Relaxed structures: ZnTe/Al0.4375Ga0.5625As0.3125Sb0.6875 on Hg0.25Mg0.75Se(110)

Each layer is strained to the substrate's lattice, and an alloy is one quasirandom cell.

Bulk ZnTe, strained in its (110) plane (ZnTe), relaxed in r2SCAN+rVV10:
{"group": "Imm2", "cell": {"a": 4.236, "b": 4.356, "c": 5.991}, "sites": [["Te", "2b", 0, 0.5, 0.2476], ["Zn", "2a", 0, 0, 0.0024]]}

A superlattice of the two layers (14 Al, 10 As, 18 Ga, 22 Sb, 32 Te and 32 Zn atoms), relaxed in r2SCAN:
128
Lattice="8.4726 0 0 0 11.982 0 0 0 34.3503" pbc="T T T"
Zn 4.235 0.124 0.947
Zn 4.237 5.984 1.024
Zn 8.47 0.031 1.068
Te 2.135 4.403 1.142
Te 6.34 4.394 1.086
Zn 0.002 5.96 1.055
Te 2.142 10.484 1.069
Te 6.327 10.484 1.138
Zn 2.125 8.924 3.232
Te 4.242 1.409 3.264
Te 8.468 1.414 3.307
Zn 2.123 2.918 3.316
Zn 6.351 2.943 3.289
Te 4.237 7.392 3.263
Te 8.47 7.4 3.27
Zn 6.346 8.926 3.283
Te 2.117 10.391 5.429
Zn 4.234 11.922 5.443
Te 2.117 4.424 5.464
Te 6.355 4.426 5.457
Zn 0.001 5.959 5.465
Zn 4.234 5.954 5.464
Te 6.355 10.398 5.459
Zn 0.001 11.924 5.471
Te 0 1.417 7.642
Te 4.235 1.414 7.622
Zn 2.119 2.945 7.636
Zn 6.352 2.946 7.632
Te 0.001 7.423 7.642
Te 4.234 7.42 7.644
Zn 6.353 8.944 7.645
Zn 2.119 8.952 7.636
Te 2.119 4.423 9.803
Te 6.352 4.424 9.804
Zn 0 5.949 9.811
Zn 4.235 5.953 9.823
Te 2.119 10.412 9.824
Te 6.352 10.412 9.823
Zn 4.236 11.945 9.814
Zn 8.472 11.941 9.824
Te 0 1.44 11.992
Te 4.235 1.439 11.985
Zn 2.119 2.969 11.983
Zn 6.353 2.97 11.989
Te 0 7.412 11.989
Te 4.234 7.406 12.016
Zn 2.12 8.941 12.009
Zn 6.351 8.934 11.997
Zn 0 11.93 14.147
Zn 4.234 11.921 14.137
Te 2.117 4.416 14.167
Te 6.353 4.415 14.179
Zn 4.235 5.955 14.218
Zn 8.471 5.952 14.171
Te 2.116 10.402 14.2
Te 6.354 10.408 14.169
Te 4.241 1.38 16.336
Te 8.467 1.4 16.348
Te 8.468 7.541 16.293
Zn 2.143 2.965 16.368
Zn 6.329 2.989 16.402
Te 4.237 7.511 16.366
Zn 2.137 9.096 16.526
Zn 6.331 9.103 16.479
Sb 2.132 4.556 18.4
Sb 6.332 4.553 18.458
Al 0.002 6.065 18.481
As 2.135 10.479 18.529
As 6.338 10.48 18.473
Al 0.003 11.795 18.505
Ga 4.236 11.82 18.546
Ga 4.223 6.099 18.645
Sb 0.024 1.491 20.542
Ga 2.116 3.062 20.524
Ga 6.253 9.069 20.509
Sb 4.214 1.505 20.588
Ga 6.358 3.011 20.571
Sb 0.014 7.646 20.583
As 4.216 7.645 20.579
Al 2.223 9.158 20.632
Ga 4.244 6.162 22.59
Sb 2.163 4.541 22.688
Sb 6.311 4.526 22.706
Al 8.468 6.055 22.705
As 2.165 10.556 22.724
Sb 6.327 10.554 22.698
Ga 0.102 11.949 22.671
Ga 4.154 0.069 22.796
Sb 0.005 1.482 24.821
As 4.221 1.463 24.847
Ga 6.23 2.935 24.825
Al 2.244 2.95 24.828
Sb 0.025 7.628 24.824
Sb 4.222 7.603 24.816
Al 2.138 9.215 24.821
Al 6.346 9.132 24.923
Sb 2.154 4.543 26.937
Sb 6.311 4.531 26.943
Al 0.006 6.051 26.925
As 2.155 10.543 26.921
As 6.317 10.548 26.935
Al 0.003 11.843 26.929
Ga 4.232 11.965 26.86
Ga 4.222 6.146 27.018
Ga 6.241 9.08 28.948
Sb 0.021 1.464 29.03
Sb 4.216 1.472 29.045
Ga 2.12 3.02 29.047
Sb 0.006 7.646 29.032
As 4.217 7.645 28.997
Al 2.229 9.158 29.011
Ga 6.352 2.98 29.06
Ga 4.237 6.189 31.015
Sb 6.309 4.564 31.144
As 2.163 10.542 31.124
Sb 2.161 4.574 31.155
Al 8.468 6.081 31.175
Sb 6.327 10.542 31.157
Ga 0.101 11.938 31.164
Ga 4.153 0.061 31.268
Al 2.125 9.1 33.132
Ga 6.248 2.895 33.189
Sb 0.018 1.49 33.296
As 4.21 1.501 33.294
Al 2.23 2.958 33.262
Sb 4.208 7.515 33.285
Al 6.352 8.998 33.287
Sb 0.034 7.531 33.361
